Relaxed surfaces of Sb2Se2S (R3m)

Miller indices refer to the conventional cell with roughly a = 4.0 Å, c = 28.2 Å. A slab's termination, or an adsorbate's site, needn't be the most stable one. Unless it was free, the lattice is the bulk crystal's, which may come from another functional.

A (0001) slab (2 S, 4 Sb and 4 Se atoms), relaxed in r2SCAN+rVV10 with the first 4 atoms held:
10
Lattice="3.9834 0 0 -1.9917 3.4497 0 0 0 30.567" pbc="T T F"
Sb 0 0 12.324
Se 1.992 1.15 13.888
S 0 2.3 16.679
Sb 0 0 18.058
S 0 0 7.157
Sb 1.992 1.15 8.526
Se 0 2.3 10.431
Se 1.992 1.15 19.955
Sb 0 2.3 21.856
Se 0 0 23.422

A (11-20) slab (6 S, 12 Sb and 12 Se atoms), relaxed in r2SCAN+rVV10 with the first 10 atoms held:
30
Lattice="6.8995 0 0 2.2998 9.5388 0 0 0 24.2385" pbc="T T F"
Se 4.6 1.534 11.123
S 2.3 4.325 11.123
Sb 6.899 5.705 11.123
Se 4.6 7.592 11.123
Sb 2.3 9.509 11.123
Se 1.15 1.534 13.115
S 5.75 4.325 13.115
Sb 3.45 5.705 13.115
Se 8.049 7.592 13.115
Sb 5.75 9.509 13.115
Se 4.482 1.328 7.036
Sb 7.256 5.599 7.124
Se 4.654 7.562 7.071
Sb 8.96 9.5 7.072
S 2.447 4.363 7.182
Sb 3.706 5.797 8.838
Se 8.127 7.582 8.806
Se 1.021 1.401 8.891
S 5.985 4.373 8.874
Sb 5.595 9.379 8.862
Se 4.471 1.401 15.347
S 2.536 4.373 15.364
Sb 7.155 5.797 15.4
Se 4.678 7.582 15.433
Sb 9.045 9.379 15.376
S 5.897 4.363 17.057
Sb 3.806 5.599 17.115
Se 1.032 1.328 17.203
Se 8.104 7.562 17.168
Sb 5.51 9.5 17.167

A (0 1 -1 11) slab (6 S, 12 Sb and 12 Se atoms), relaxed in r2SCAN+rVV10 with the first 13 atoms held:
30
Lattice="3.9834 0 0 1.9917 15.8426 0 0 0 27.2839" pbc="T T F"
S 3.983 8.582 11.294
Sb 1.992 10.331 11.703
Se 3.983 3.229 11.836
Se 3.983 12.385 12.518
S 1.992 5.828 13.371
Sb 1.992 14.458 13.356
Sb 3.983 7.577 13.78
Se 1.992 0.475 13.913
Se 1.992 9.631 14.595
S 3.983 3.073 15.448
Sb 3.983 11.703 15.433
Sb 1.992 4.822 15.858
Se 1.992 13.563 15.99
S 3.983 13.999 7.271
Sb 3.983 0.052 7.771
Se 1.992 1.964 8.376
S 1.992 11.182 9.148
Sb 3.983 4.404 9.406
Sb 3.983 12.918 9.486
Se 1.992 6.059 9.881
Se 1.992 15.099 10.317
Sb 1.992 1.383 11.15
Se 3.983 6.905 16.798
S 1.992 0.408 17.243
Sb 3.983 1.894 17.723
Sb 1.992 9.112 17.671
Se 3.983 10.96 18.149
Se 1.992 4.169 18.683
Sb 3.983 6.039 19.329
Se 1.992 8.039 20.025

A (01-18) slab (6 S, 12 Sb and 12 Se atoms), relaxed in r2SCAN+rVV10 with the first 10 atoms held:
30
Lattice="3.9834 0 0 0 13.252 0 0 0 28.0692" pbc="T T F"
S 0 12.056 12.106
Sb 1.992 0.595 12.236
Se 0 2.752 12.719
Sb 1.992 4.93 13.222
Se 0 6.854 13.48
S 1.992 9.661 14.589
Sb 0 11.452 14.719
Se 1.992 0.357 15.202
Sb 0 2.535 15.705
Se 1.992 4.459 15.963
S 0 3.431 7.262
Sb 1.992 5.341 7.419
Se 0 7.374 7.714
Sb 1.992 10.01 8.153
Se 0 11.706 8.45
S 1.992 1.031 9.58
Sb 0 2.793 9.668
Se 1.992 5.049 10.055
Sb 0 7.32 10.461
Se 1.992 9.252 10.71
S 0 7.17 17.349
Sb 1.992 8.983 17.493
Se 0 11.201 17.908
Sb 1.992 0.285 18.265
Se 0 2.156 18.503
S 1.992 4.82 19.409
Sb 0 6.349 19.733
Se 1.992 8.85 20.21
Sb 0 10.901 20.543
Se 1.992 12.917 20.831
